Relaxed point defects in AlGa2N3 (Cmc21)

Each is one defect in a periodic cell, named by the atoms that it adds and removes. Nearby atoms may have rearranged, and its site needn't be the most stable one. Unless it was free, the lattice is the bulk crystal's, which may come from another functional.

One Al vacancy (Al15Ga32N48, net moment 3 μB), relaxed in r2SCAN:
95
Lattice="0 10.9284 0 9.4687 -5.4642 0 0 16.3927 -10.2457" pbc="T T T"
Ga 6.29 12.772 -10.228
Ga 7.882 15.466 -10.23
Ga 3.178 18.236 -10.228
Ga 6.305 18.206 -10.244
Ga 1.587 20.93 -10.23
Ga 7.917 20.915 -10.23
Ga 3.164 23.67 -10.244
Ga 1.551 26.379 -10.23
N 4.734 15.53 -8.352
N 4.735 20.994 -8.352
N 0 23.723 -8.353
N 7.927 9.984 -8.286
N 3.196 12.729 -8.29
N 6.265 12.734 -8.285
N 1.541 15.449 -8.286
N 7.919 15.468 -8.285
N 3.203 18.198 -8.285
N 6.273 18.193 -8.29
N 1.549 20.932 -8.285
N 0 18.254 -8.147
Ga 6.298 9.111 -7.684
Al 4.731 11.828 -7.682
Ga 7.88 11.832 -7.699
Ga 1.571 11.851 -7.684
Al 0 14.557 -7.679
Ga 3.171 14.575 -7.684
Ga 6.301 14.58 -7.676
Ga 1.589 17.296 -7.699
Al 4.738 17.292 -7.682
Ga 7.897 17.316 -7.684
Ga 3.168 20.045 -7.676
Al 0 20.056 -7.693
N 4.733 11.793 -5.79
N 0 14.525 -5.789
N 4.735 17.257 -5.79
N 0 20 -5.791
N 7.927 6.399 -5.73
N 3.196 9.129 -5.725
N 6.27 9.129 -5.732
N 1.542 11.863 -5.73
N 7.919 11.857 -5.729
N 3.199 14.593 -5.732
N 6.272 14.593 -5.725
N 1.55 17.321 -5.729
Ga 7.898 4.548 -5.125
Ga 3.168 7.279 -5.12
Ga 6.301 7.282 -5.125
Ga 1.571 10.012 -5.125
Al 4.734 10.03 -5.119
Ga 7.896 10.01 -5.128
Ga 3.168 12.746 -5.125
Ga 6.301 12.743 -5.12
Al 0 12.76 -5.133
Ga 1.573 15.475 -5.128
Al 4.735 15.495 -5.119
Al 0 18.224 -5.144
N 6.274 1.8 -3.166
N 1.545 4.529 -3.178
N 7.932 4.53 -3.175
N 4.738 4.602 -3.226
N 0 7.326 -3.24
N 3.195 7.264 -3.166
N 6.274 7.27 -3.175
N 1.537 9.994 -3.175
N 7.924 9.993 -3.178
N 4.731 10.066 -3.226
N 3.194 12.734 -3.175
N 0 12.792 -3.238
Ga 7.901 0.912 -2.565
Ga 3.167 3.651 -2.562
Ga 6.308 3.651 -2.561
Ga 1.567 6.376 -2.565
Al 4.739 6.368 -2.561
Ga 7.911 6.388 -2.58
Al 0 9.09 -2.57
Ga 3.161 9.115 -2.561
Ga 6.301 9.116 -2.562
Al 4.73 11.832 -2.561
Ga 1.558 11.853 -2.58
Al 0 14.552 -2.584
N 1.707 0.837 -0.669
N 4.738 0.871 -0.666
N 0 3.778 -0.722
N 4.73 6.336 -0.666
N 7.762 6.301 -0.669
N 0 9.046 -0.672
N 6.263 -1.791 -0.606
N 7.923 0.932 -0.607
N 3.206 3.673 -0.606
N 6.276 3.659 -0.605
N 1.546 6.396 -0.607
N 3.193 9.123 -0.605
Al 4.724 -0.892 0
Al 4.745 4.573 0
Al 0 7.281 -0.002
